Relaxed surfaces of Ga3Fe3Mn2 (Cmmm)

Miller indices refer to the conventional cell with roughly a = 7.6 Å, b = 7.2 Å, c = 3.8 Å. A slab's termination, or an adsorbate's site, needn't be the most stable one. Unless it was free, the lattice is the bulk crystal's, which may come from another functional.

A (221) slab (12 Fe, 12 Ga and 8 Mn atoms, net moment 50.8 μB), relaxed in RPBE:
32
Lattice="5.3212 0 0 0.3523 9.1497 0 0 0 20.954" pbc="T T F"
Ga 5.291 6.13 6.925
Ga 1.522 8.478 6.909
Ga 3.788 3.749 7.096
Mn 5.17 1.534 7.25
Fe 2.546 1.504 7.306
Fe 1.196 3.909 7.348
Mn 2.637 6.133 7.282
Fe 4.121 8.389 7.386
Fe 1.165 6.829 9.309
Fe 3.76 2.22 9.397
Ga 1.175 2.309 9.353
Fe 2.477 4.537 9.361
Mn 5.112 4.548 9.363
Mn 2.635 9.079 9.386
Ga 5.347 9.096 9.422
Ga 3.79 6.754 9.509
Ga 1.179 5.337 11.445
Ga 4.943 2.995 11.532
Ga 3.441 0.632 11.601
Fe 0.857 0.721 11.557
Mn 2.334 3.012 11.568
Fe 3.804 5.262 11.645
Mn 5.178 7.543 11.591
Fe 2.492 7.553 11.593
Fe 2.071 1.437 13.647
Fe 0.848 3.702 13.568
Fe 3.773 8.181 13.606
Mn 4.768 1.407 13.704
Mn 2.332 5.958 13.672
Ga 1.181 8.341 13.858
Ga 3.447 3.613 14.045
Ga 4.999 5.961 14.029

A (221) slab with H added as an adsorbate (24 Fe, 24 Ga, 1 H and 16 Mn atoms, net moment 101 μB), relaxed in RPBE with the first 32 atoms held:
65
Lattice="-4.9689 9.1497 0 -10.6423 0 0 0 0 20.954" pbc="T T F"
Ga -10.672 6.13 5.675
Ga -5.351 6.13 5.675
Ga -14.442 8.478 5.659
Ga -9.121 8.478 5.659
Ga -12.176 3.749 5.846
Ga -6.855 3.749 5.846
Mn -10.794 1.534 6
Mn -5.473 1.534 6
Mn -13.326 6.133 6.032
Mn -8.005 6.133 6.032
Fe -8.097 1.504 6.056
Fe -2.776 1.504 6.056
Fe -9.446 3.909 6.098
Fe -4.125 3.909 6.098
Fe -11.843 8.389 6.136
Fe -6.521 8.389 6.136
Fe -6.883 2.22 8.147
Fe -1.561 2.22 8.147
Ga -9.467 2.309 8.103
Ga -4.146 2.309 8.103
Mn -10.852 4.548 8.113
Fe -8.165 4.537 8.111
Mn -5.531 4.548 8.113
Fe -2.844 4.537 8.111
Fe -9.477 6.829 8.059
Fe -4.156 6.829 8.059
Mn -13.329 9.079 8.136
Mn -8.008 9.079 8.136
Ga -10.617 9.096 8.172
Ga -5.296 9.096 8.172
Ga -12.174 6.754 8.259
Ga -6.852 6.754 8.259
Ga -9.463 5.338 10.195
Ga -4.141 5.341 10.195
Ga -1.874 0.628 10.327
Fe -9.781 0.734 10.304
Fe -4.465 0.724 10.297
Ga -11.025 2.993 10.282
Mn -8.307 3.016 10.315
Ga -5.698 2.996 10.28
Mn -2.997 3.004 10.325
Mn -10.786 7.542 10.331
Fe -13.468 7.557 10.341
Ga -7.198 0.636 10.354
Fe -12.162 5.262 10.391
Fe -6.837 5.263 10.396
Fe -8.146 7.559 10.351
Mn -5.466 7.552 10.353
Fe -9.799 3.689 12.314
Fe -4.481 3.711 12.318
Fe -12.178 8.181 12.35
Mn -11.208 1.386 12.428
Fe -8.577 1.448 12.391
Fe -3.202 1.395 12.405
Mn -13.63 5.96 12.424
Mn -8.308 5.965 12.418
Fe -6.872 8.219 12.407
Mn -5.853 1.416 12.457
Ga -9.474 8.331 12.583
Ga -14.768 8.354 12.592
Ga -12.509 3.608 12.768
Ga -7.199 3.619 12.783
Ga -10.958 5.952 12.773
Ga -5.644 5.979 12.767
H -1.923 0.59 13.364

A (221) slab with H added as an adsorbate (24 Fe, 24 Ga, 1 H and 16 Mn atoms, net moment 101.6 μB), relaxed in RPBE with the first 32 atoms held:
65
Lattice="-4.9689 9.1497 0 -10.6423 0 0 0 0 20.954" pbc="T T F"
Ga -10.672 6.13 5.675
Ga -5.351 6.13 5.675
Ga -14.442 8.478 5.659
Ga -9.121 8.478 5.659
Ga -12.176 3.749 5.846
Ga -6.855 3.749 5.846
Mn -10.794 1.534 6
Mn -5.473 1.534 6
Mn -13.326 6.133 6.032
Mn -8.005 6.133 6.032
Fe -8.097 1.504 6.056
Fe -2.776 1.504 6.056
Fe -9.446 3.909 6.098
Fe -4.125 3.909 6.098
Fe -11.843 8.389 6.136
Fe -6.521 8.389 6.136
Fe -6.883 2.22 8.147
Fe -1.561 2.22 8.147
Ga -9.467 2.309 8.103
Ga -4.146 2.309 8.103
Mn -10.852 4.548 8.113
Fe -8.165 4.537 8.111
Mn -5.531 4.548 8.113
Fe -2.844 4.537 8.111
Fe -9.477 6.829 8.059
Fe -4.156 6.829 8.059
Mn -13.329 9.079 8.136
Mn -8.008 9.079 8.136
Ga -10.617 9.096 8.172
Ga -5.296 9.096 8.172
Ga -12.174 6.754 8.259
Ga -6.852 6.754 8.259
Ga -9.467 5.337 10.201
Ga -4.144 5.334 10.194
Fe -9.786 0.712 10.302
Fe -4.465 0.72 10.302
Ga -11.01 3 10.287
Mn -8.305 3.019 10.315
Ga -5.699 2.992 10.282
Mn -2.987 3.01 10.318
Fe -13.47 7.546 10.338
Mn -10.788 7.548 10.333
Mn -5.464 7.542 10.336
Fe -8.15 7.558 10.343
Ga -7.212 0.638 10.365
Ga -1.87 0.639 10.352
Fe -12.159 5.26 10.396
Fe -6.837 5.264 10.389
Fe -4.478 3.7 12.314
Fe -12.2 8.189 12.35
Fe -8.586 1.443 12.44
Fe -3.24 1.415 12.392
Fe -9.803 3.672 12.374
Mn -13.631 5.957 12.42
Mn -8.303 5.951 12.413
Fe -6.854 8.201 12.354
Mn -11.194 1.419 12.457
Mn -5.878 1.396 12.468
Ga -14.786 8.341 12.594
Ga -9.458 8.33 12.596
Ga -12.546 3.604 12.786
Ga -7.179 3.616 12.777
Ga -10.961 5.957 12.77
Ga -5.64 5.962 12.77
H -9.86 2.229 13.403

A (221) slab with N added as an adsorbate (24 Fe, 24 Ga, 16 Mn and 1 N atoms, net moment 98.5 μB), relaxed in RPBE with the first 32 atoms held:
65
Lattice="-4.9689 9.1497 0 -10.6423 0 0 0 0 20.954" pbc="T T F"
Ga -10.672 6.13 5.675
Ga -5.351 6.13 5.675
Ga -14.442 8.478 5.659
Ga -9.121 8.478 5.659
Ga -12.176 3.749 5.846
Ga -6.855 3.749 5.846
Mn -10.794 1.534 6
Mn -5.473 1.534 6
Mn -13.326 6.133 6.032
Mn -8.005 6.133 6.032
Fe -8.097 1.504 6.056
Fe -2.776 1.504 6.056
Fe -9.446 3.909 6.098
Fe -4.125 3.909 6.098
Fe -11.843 8.389 6.136
Fe -6.521 8.389 6.136
Fe -6.883 2.22 8.147
Fe -1.561 2.22 8.147
Ga -9.467 2.309 8.103
Ga -4.146 2.309 8.103
Mn -10.852 4.548 8.113
Fe -8.165 4.537 8.111
Mn -5.531 4.548 8.113
Fe -2.844 4.537 8.111
Fe -9.477 6.829 8.059
Fe -4.156 6.829 8.059
Mn -13.329 9.079 8.136
Mn -8.008 9.079 8.136
Ga -10.617 9.096 8.172
Ga -5.296 9.096 8.172
Ga -12.174 6.754 8.259
Ga -6.852 6.754 8.259
Ga -9.472 5.335 10.2
Ga -4.141 5.331 10.202
Ga -7.206 0.627 10.335
Fe -9.789 0.727 10.291
Fe -4.478 0.73 10.327
Ga -11.017 2.994 10.29
Mn -8.317 2.998 10.326
Ga -5.698 2.991 10.28
Mn -2.982 3.007 10.316
Mn -5.468 7.537 10.306
Fe -8.153 7.551 10.324
Ga -1.883 0.63 10.359
Fe -12.159 5.255 10.392
Fe -6.842 5.259 10.374
Fe -13.468 7.547 10.351
Mn -10.803 7.552 10.375
Fe -4.459 3.655 12.324
Fe -6.821 8.156 12.343
Fe -3.246 1.425 12.406
Fe -9.767 3.647 12.359
Mn -13.607 5.947 12.438
Mn -8.28 5.939 12.402
Fe -12.204 8.135 12.43
Mn -11.166 1.399 12.456
Fe -8.501 1.4 12.457
Mn -5.874 1.369 12.462
Ga -14.829 8.317 12.496
Ga -9.374 8.316 12.566
Ga -7.152 3.636 12.715
Ga -12.506 3.596 12.795
Ga -5.617 5.928 12.769
Ga -10.92 5.956 12.77
N -7.187 0.499 13.329

A (221) slab with N added as an adsorbate (24 Fe, 24 Ga, 16 Mn and 1 N atoms, net moment 99 μB), relaxed in RPBE with the first 32 atoms held:
65
Lattice="-4.9689 9.1497 0 -10.6423 0 0 0 0 20.954" pbc="T T F"
Ga -10.672 6.13 5.675
Ga -5.351 6.13 5.675
Ga -14.442 8.478 5.659
Ga -9.121 8.478 5.659
Ga -12.176 3.749 5.846
Ga -6.855 3.749 5.846
Mn -10.794 1.534 6
Mn -5.473 1.534 6
Mn -13.326 6.133 6.032
Mn -8.005 6.133 6.032
Fe -8.097 1.504 6.056
Fe -2.776 1.504 6.056
Fe -9.446 3.909 6.098
Fe -4.125 3.909 6.098
Fe -11.843 8.389 6.136
Fe -6.521 8.389 6.136
Fe -6.883 2.22 8.147
Fe -1.561 2.22 8.147
Ga -9.467 2.309 8.103
Ga -4.146 2.309 8.103
Mn -10.852 4.548 8.113
Fe -8.165 4.537 8.111
Mn -5.531 4.548 8.113
Fe -2.844 4.537 8.111
Fe -9.477 6.829 8.059
Fe -4.156 6.829 8.059
Mn -13.329 9.079 8.136
Mn -8.008 9.079 8.136
Ga -10.617 9.096 8.172
Ga -5.296 9.096 8.172
Ga -12.174 6.754 8.259
Ga -6.852 6.754 8.259
Ga -9.462 5.338 10.192
Ga -4.143 5.349 10.189
Fe -9.785 0.725 10.306
Fe -4.469 0.702 10.295
Ga -11.02 2.992 10.269
Mn -8.318 3.011 10.298
Ga -5.695 2.998 10.303
Mn -2.991 3.02 10.327
Mn -10.795 7.54 10.327
Fe -8.146 7.555 10.342
Ga -7.18 0.645 10.359
Ga -1.881 0.637 10.35
Fe -12.152 5.27 10.383
Fe -6.827 5.257 10.401
Fe -13.464 7.563 10.352
Mn -5.461 7.556 10.35
Fe -9.817 3.696 12.307
Fe -8.551 1.412 12.373
Fe -3.232 1.363 12.426
Fe -4.484 3.725 12.352
Mn -13.637 5.946 12.411
Mn -8.315 5.953 12.414
Fe -12.168 8.207 12.363
Fe -6.883 8.189 12.37
Mn -11.205 1.386 12.464
Mn -5.822 1.43 12.503
Ga -14.766 8.338 12.61
Ga -9.476 8.293 12.554
Ga -12.456 3.633 12.725
Ga -7.276 3.611 12.728
Ga -10.966 5.968 12.773
Ga -5.655 5.958 12.78
N -4.459 2.262 13.365

A (221) slab (24 Fe, 24 Ga and 16 Mn atoms, net moment 101.9 μB), relaxed in RPBE with the first 32 atoms held:
64
Lattice="-4.9689 9.1497 0 -10.6423 0 0 0 0 20.954" pbc="T T F"
Ga -10.672 6.13 5.675
Ga -5.351 6.13 5.675
Ga -14.442 8.478 5.659
Ga -9.121 8.478 5.659
Ga -12.176 3.749 5.846
Ga -6.855 3.749 5.846
Mn -10.794 1.534 6
Mn -5.473 1.534 6
Mn -13.326 6.133 6.032
Mn -8.005 6.133 6.032
Fe -8.097 1.504 6.056
Fe -2.776 1.504 6.056
Fe -9.446 3.909 6.098
Fe -4.125 3.909 6.098
Fe -11.843 8.389 6.136
Fe -6.521 8.389 6.136
Fe -6.883 2.22 8.147
Fe -1.561 2.22 8.147
Ga -9.467 2.309 8.103
Ga -4.146 2.309 8.103
Mn -10.852 4.548 8.113
Fe -8.165 4.537 8.111
Mn -5.531 4.548 8.113
Fe -2.844 4.537 8.111
Fe -9.477 6.829 8.059
Fe -4.156 6.829 8.059
Mn -13.329 9.079 8.136
Mn -8.008 9.079 8.136
Ga -10.617 9.096 8.172
Ga -5.296 9.096 8.172
Ga -12.174 6.754 8.259
Ga -6.852 6.754 8.259
Ga -9.46 5.338 10.197
Ga -4.138 5.338 10.196
Ga -1.875 0.633 10.349
Fe -9.782 0.722 10.305
Fe -4.461 0.722 10.307
Ga -11.018 2.995 10.281
Mn -8.306 3.01 10.316
Ga -5.696 2.994 10.28
Mn -2.985 3.012 10.316
Mn -10.78 7.544 10.34
Mn -5.459 7.545 10.34
Fe -13.467 7.555 10.348
Fe -8.145 7.556 10.346
Ga -7.198 0.631 10.354
Fe -12.152 5.261 10.402
Fe -6.834 5.262 10.395
Fe -9.793 3.704 12.315
Fe -4.472 3.704 12.316
Fe -8.564 1.437 12.401
Fe -3.242 1.43 12.396
Mn -13.629 5.958 12.428
Mn -8.302 5.961 12.423
Fe -12.181 8.175 12.36
Fe -6.864 8.187 12.36
Mn -11.19 1.405 12.452
Mn -5.868 1.406 12.453
Ga -14.778 8.343 12.602
Ga -9.456 8.34 12.607
Ga -12.512 3.611 12.786
Ga -7.191 3.612 12.789
Ga -10.958 5.958 12.782
Ga -5.64 5.962 12.776
